Relaxed point defects in TaHf2Si2 (P4/mbm)

Each is one defect in a periodic cell, named by the atoms that it adds and removes. Nearby atoms may have rearranged, and its site needn't be the most stable one. Unless it was free, the lattice is the bulk crystal's, which may come from another functional.

One Hf vacancy (Hf23Si24Ta12), relaxed in r2SCAN:
59
Lattice="6.7952 6.7952 0 -6.7952 6.7952 0 0 0 11.1077" pbc="T T T"
Ta 0 0.006 0.003
Si 0.867 2.575 0.03
Ta -3.392 3.398 0.003
Si -0.823 4.265 0.03
Ta 0.002 6.804 0.007
Si 4.23 7.628 0.002
Ta -3.389 10.194 0.007
Si 2.481 5.878 0.109
Hf -1.193 2.204 1.851
Hf -2.209 5.617 1.851
Hf 4.594 5.596 1.851
Hf -4.576 7.984 1.851
Hf 2.198 7.991 1.851
Hf -1.193 9 1.851
Hf 1.194 11.387 1.851
Si 2.481 5.878 3.594
Ta 0 0.006 3.7
Si 0.867 2.575 3.673
Ta -3.392 3.398 3.7
Si -0.823 4.265 3.673
Si -4.25 5.943 3.706
Ta 0.002 6.804 3.695
Si -2.544 7.648 3.711
Si 4.23 7.628 3.701
Si 0.851 9.34 3.704
Ta -3.389 10.194 3.695
Si -0.853 11.044 3.704
Hf -1.181 2.216 5.536
Hf -2.209 5.595 5.549
Hf 4.579 5.611 5.542
Hf -4.597 7.984 5.549
Hf 2.213 7.977 5.542
Hf 1.19 11.383 5.548
Hf 1.198 4.596 5.551
Hf -1.19 9.003 5.567
Ta -0.001 0.001 7.405
Si 0.851 2.546 7.405
Ta -3.397 3.396 7.405
Si -0.851 4.248 7.405
Si -4.251 5.942 7.405
Si 2.549 5.947 7.405
Ta -0.002 6.799 7.405
Si -2.551 7.642 7.405
Si 4.256 7.654 7.405
Si 0.863 9.34 7.405
Ta -3.393 10.191 7.405
Si -0.853 11.056 7.405
Hf -1.19 9.003 9.244
Hf -1.181 2.216 9.274
Hf 1.198 4.596 9.26
Hf -2.209 5.595 9.262
Hf 4.579 5.611 9.268
Hf -4.597 7.984 9.262
Hf 2.213 7.977 9.268
Hf 1.19 11.383 9.262
Si -4.25 5.943 11.104
Si -2.544 7.648 11.1
Si 0.851 9.34 11.106
Si -0.853 11.044 11.106

One Ta vacancy (Hf24Si24Ta11), relaxed in r2SCAN:
59
Lattice="6.7952 6.7952 0 -6.7952 6.7952 0 0 0 11.1077" pbc="T T T"
Si 0.854 2.568 0
Ta -3.398 3.398 0
Ta 3.398 3.398 0
Si -0.841 4.25 0
Si -4.227 5.941 0
Si 2.545 5.954 0
Ta 0 6.795 0
Si -2.545 7.636 0
Si 4.227 7.649 0
Si 0.841 9.34 0
Si -0.854 11.022 0
Hf -1.181 2.205 1.847
Hf 1.194 4.595 1.841
Hf -2.2 5.601 1.841
Hf 4.59 5.615 1.847
Hf -4.59 7.976 1.847
Hf 2.2 7.989 1.841
Hf -1.194 8.995 1.841
Hf 1.181 11.385 1.847
Si 0.854 2.538 3.7
Ta -3.398 3.398 3.677
Ta 3.398 3.398 3.677
Si -0.852 4.245 3.695
Si -4.257 5.941 3.7
Si 2.551 5.943 3.695
Ta 0 6.795 3.702
Si -2.551 7.647 3.695
Si 4.257 7.649 3.7
Si 0.852 9.346 3.695
Si -0.854 11.052 3.7
Ta 0 0 3.791
Hf -1.193 2.217 5.554
Hf 1.192 4.59 5.554
Hf -2.205 5.603 5.554
Hf 4.579 5.602 5.554
Hf -4.579 7.988 5.554
Hf 2.205 7.987 5.554
Hf -1.192 9 5.554
Hf 1.193 11.374 5.554
Ta 0 0 7.317
Si 0.854 2.538 7.408
Ta -3.398 3.398 7.43
Ta 3.398 3.398 7.43
Si -0.852 4.245 7.413
Si -4.257 5.941 7.408
Si 2.551 5.943 7.413
Ta 0 6.795 7.406
Si -2.551 7.647 7.413
Si 4.257 7.649 7.408
Si 0.852 9.346 7.413
Si -0.854 11.052 7.408
Hf -1.181 2.205 9.261
Hf 1.194 4.595 9.267
Hf -2.2 5.601 9.267
Hf 4.59 5.615 9.261
Hf -4.59 7.976 9.261
Hf 2.2 7.989 9.267
Hf -1.194 8.995 9.267
Hf 1.181 11.385 9.261

One Si vacancy (Hf24Si23Ta12), relaxed in r2SCAN:
59
Lattice="6.7952 6.7952 0 -6.7952 6.7952 0 0 0 11.1077" pbc="T T T"
Si 0.857 2.553 0
Ta -3.4 3.403 0
Ta 3.386 3.387 0
Si -0.845 4.254 0
Si -4.248 5.944 0
Ta -6.79 6.793 0
Ta -0.01 6.784 0
Si 4.205 7.602 0
Si -2.54 7.653 0
Si 0.849 9.322 0
Si -0.871 11.042 0
Hf -1.189 2.208 1.826
Hf 1.192 4.59 1.83
Hf -2.208 5.607 1.84
Hf 4.595 5.609 1.848
Hf -4.586 7.984 1.84
Hf 2.212 7.993 1.848
Hf -1.188 9.004 1.848
Hf 1.188 11.381 1.845
Si 0.852 2.549 3.692
Ta 3.395 3.402 3.693
Si -0.849 4.25 3.692
Si -4.249 5.944 3.703
Si 2.55 5.947 3.672
Ta 0.004 6.793 3.693
Ta 6.789 6.792 3.687
Si -2.542 7.651 3.699
Si 4.257 7.655 3.699
Si 0.853 9.338 3.7
Ta 3.394 10.187 3.687
Si -0.855 11.046 3.7
Hf -1.185 2.212 5.554
Hf 1.195 4.592 5.554
Hf -2.201 5.61 5.554
Hf 4.585 5.612 5.554
Hf -4.583 7.992 5.554
Hf 2.215 7.983 5.554
Hf -1.189 9.003 5.554
Hf 1.19 11.383 5.554
Si 0.852 2.549 7.416
Ta 3.395 3.402 7.414
Si -0.849 4.25 7.416
Si -4.249 5.944 7.405
Si 2.55 5.947 7.436
Ta 0.004 6.793 7.414
Ta 6.789 6.792 7.421
Si -2.542 7.651 7.409
Si 4.257 7.655 7.409
Si 0.853 9.338 7.408
Ta 3.394 10.187 7.421
Si -0.855 11.046 7.408
Hf -1.189 2.208 9.282
Hf 1.192 4.59 9.278
Hf -2.208 5.607 9.267
Hf 4.595 5.609 9.259
Hf -4.586 7.984 9.267
Hf 2.212 7.993 9.259
Hf -1.188 9.004 9.26
Hf 1.188 11.381 9.263
